Relaxed point defects in MgHgSn2As4 (I-4)

Each is one defect in a periodic cell, named by the atoms that it adds and removes. Nearby atoms may have rearranged, and its site needn't be the most stable one. Unless it was free, the lattice is the bulk crystal's, which may come from another functional.

Be in place of one Sn atom (As24BeHg6Mg6Sn11, charge -2), loosely relaxed in r2SCAN+rVV10:
48
Lattice="3.0477 -9.1431 -5.9605 3.0477 9.1431 -5.9605 9.1431 -3.0477 5.9605" pbc="T T T"
Hg 6.205 -3.135 -8.839
As 10.663 -1.541 -7.459
As 4.592 -1.485 -7.418
As 7.676 1.527 -7.397
As 4.542 4.565 -7.383
Mg 9.068 -3.103 -6.061
Sn 6.166 -6.062 -6.045
Mg 3.066 -3.036 -5.967
Sn 12.164 0.006 -5.964
Mg 3.049 9.128 -5.961
Sn 6.072 0.08 -5.877
Mg 9.093 3.117 -5.852
Sn 6.145 6.025 -5.879
Mg 3.101 2.979 -5.841
As 7.612 -7.68 -4.549
As 4.615 -4.566 -4.525
As 10.68 -4.531 -4.543
As 7.626 -1.56 -4.513
As 13.705 -1.539 -4.499
As 10.666 1.541 -4.461
As 4.584 7.628 -4.49
As 4.808 1.742 -4.315
As 7.385 4.335 -4.327
Hg 3.145 0.124 -3.1
Hg 9.052 5.96 -3.126
Sn 6.101 -9.14 -2.979
Hg 3.064 -6.084 -2.958
Hg 9.128 -6.093 -3.046
Sn 6.091 -3.037 -2.975
Sn 12.185 -3.049 -2.976
Sn 12.203 3.044 -2.951
Hg 9.01 0.08 -2.877
Be 6.099 3.048 -2.948
As 7.401 1.726 -1.629
As 4.776 4.356 -1.642
As 10.68 -7.621 -1.477
As 7.585 -4.584 -1.46
As 4.555 -1.55 -1.467
As 10.694 -1.5 -1.46
As 1.509 1.522 -1.476
As 10.668 4.561 -1.472
Mg 6.161 0.026 -0.106
Sn 9.078 2.986 -0.075
Sn 9.151 -3.051 -0.006
As 10.679 -4.583 1.484
As 7.599 -1.518 1.452
As 10.639 1.521 1.467
Sn 9.137 -0.012 2.974

Be in place of one Sn atom (As64BeHg16Mg16Sn31), relaxed in r2SCAN+rVV10:
128
Lattice="0 -12.1908 -11.9211 -12.1908 0 -11.9211 12.1908 0 -11.9211" pbc="T T T"
Hg -0.003 -9.125 -32.746
As 1.575 -10.668 -31.287
Sn 6.065 -12.17 -29.788
Sn -0.062 -12.085 -29.821
Mg -2.997 -9.2 -29.811
As 4.533 -10.59 -28.329
As -1.378 -10.484 -28.29
As 1.381 -7.784 -28.3
Be 0.006 -9.135 -27.21
Hg -2.959 -12.061 -26.937
Hg 2.955 -6.205 -26.947
Hg -9.132 -12.183 -26.792
Hg 9.128 -12.164 -26.801
Sn -6.079 -9.151 -26.786
Sn 6.062 -9.114 -26.791
As -4.546 -10.671 -25.314
As 7.587 -10.629 -25.301
As 0.88 -10.049 -25.297
As -0.866 -8.236 -25.298
As 4.536 -7.595 -25.313
As 1.536 -4.582 -25.345
Mg -6.079 -12.184 -23.861
Mg -0.021 -12.121 -23.923
Sn -2.887 -9.232 -23.872
Sn 2.887 -9.039 -23.863
Mg 0.028 -6.159 -23.922
Mg 6.09 -12.118 -23.801
Mg -6.092 -6.138 -23.81
Sn -3.021 -3.013 -23.822
As -4.452 -7.641 -22.455
As -7.61 -10.681 -22.392
As 10.665 -10.669 -22.376
As 4.459 -10.614 -22.437
As 7.609 -7.582 -22.384
As -1.492 -4.622 -22.433
As 4.57 -4.579 -22.367
As 1.53 -1.503 -22.39
As -1.517 -10.775 -22.281
As 1.504 -7.51 -22.266
Sn -9.143 -12.18 -20.894
Sn 3.026 -12.165 -20.897
Sn 9.133 -12.166 -20.88
Hg -6.046 -9.116 -20.907
Hg 6.054 -9.132 -20.876
Sn -3.024 -6.096 -20.905
Hg -0.017 -3.033 -20.857
Hg -0.013 -9.147 -20.813
Sn 3.063 -6.036 -20.812
Hg -6.094 -3.032 -20.81
Hg 6.079 -3.04 -20.829
As 7.613 -10.654 -19.375
As -7.605 -7.604 -19.389
As 10.612 -7.587 -19.36
As -4.52 -4.591 -19.371
As -1.552 -1.481 -19.363
As -4.569 -10.675 -19.337
As 1.552 -10.682 -19.33
As -1.564 -7.589 -19.336
As 4.552 -7.59 -19.325
As 7.645 -4.577 -19.338
As 1.528 -4.545 -19.322
As 4.525 -1.494 -19.342
Sn 6.097 -12.182 -17.885
Mg -9.179 -9.059 -17.903
Mg -3.063 -9.138 -17.879
Mg 3.056 -9.142 -17.872
Sn -12.129 -6.172 -17.897
Sn -6.089 -6.082 -17.894
Sn -0.012 -6.079 -17.871
Sn 6.107 -6.087 -17.861
Mg 9.148 -3.061 -17.857
Mg -3.045 -3.028 -17.902
Mg 3.035 -3.026 -17.865
As 1.402 -1.547 -16.458
As -1.524 -10.639 -16.416
As 4.597 -10.631 -16.397
As 7.642 -7.677 -16.41
As -4.603 -7.646 -16.407
As 1.514 -7.632 -16.418
As -7.626 -4.564 -16.42
As -1.546 -4.55 -16.407
As 4.576 -4.542 -16.392
As 10.775 -4.541 -16.441
As -4.558 -1.517 -16.419
As 7.6 -1.53 -16.408
Hg 8.936 -5.794 -15.132
Hg 3.211 -0.277 -15.14
Sn -0.006 -9.133 -14.915
Hg -3.081 -6.095 -14.873
Hg 3.031 -6.099 -14.872
Sn -12.152 -3.029 -14.883
Sn -6.097 -3.037 -14.941
Sn -0.052 -3.047 -14.886
Sn 6.084 -3.026 -14.893
As 1.495 -10.639 -13.394
As -1.5 -7.619 -13.396
As 4.592 -7.626 -13.382
As -4.618 -4.538 -13.391
As 1.488 -4.545 -13.395
As -7.584 -1.542 -13.391
As -1.544 -1.499 -13.418
As 10.692 -1.516 -13.404
As 7.563 -4.521 -13.316
As 4.607 -1.524 -13.319
Mg 0.002 -12.177 -11.928
Sn -3.044 -9.121 -11.916
Sn 3.04 -9.138 -11.914
Mg -6.118 -6.091 -11.939
Mg -0.003 -6.089 -11.924
Sn -9.145 -3.056 -11.93
Sn 3.021 -3.051 -11.899
Sn -3.057 -3.026 -11.93
As 1.528 -7.587 -10.451
As -1.536 -4.573 -10.469
As 1.494 -1.454 -10.498
As 4.579 -4.576 -10.449
As -4.587 -1.51 -10.442
As 7.615 -1.489 -10.448
Sn -3.056 -6.074 -8.965
Sn 3.058 -6.087 -8.957
Hg 0.005 -3.035 -8.938
Sn -3.081 -0.042 -8.897
As 1.549 -4.584 -7.442
As -1.547 -1.535 -7.4
As 4.525 -1.479 -7.443
Mg 3.056 -3.049 -5.98
Sn -0.003 -0.004 -5.947
As 1.537 -1.536 -4.492
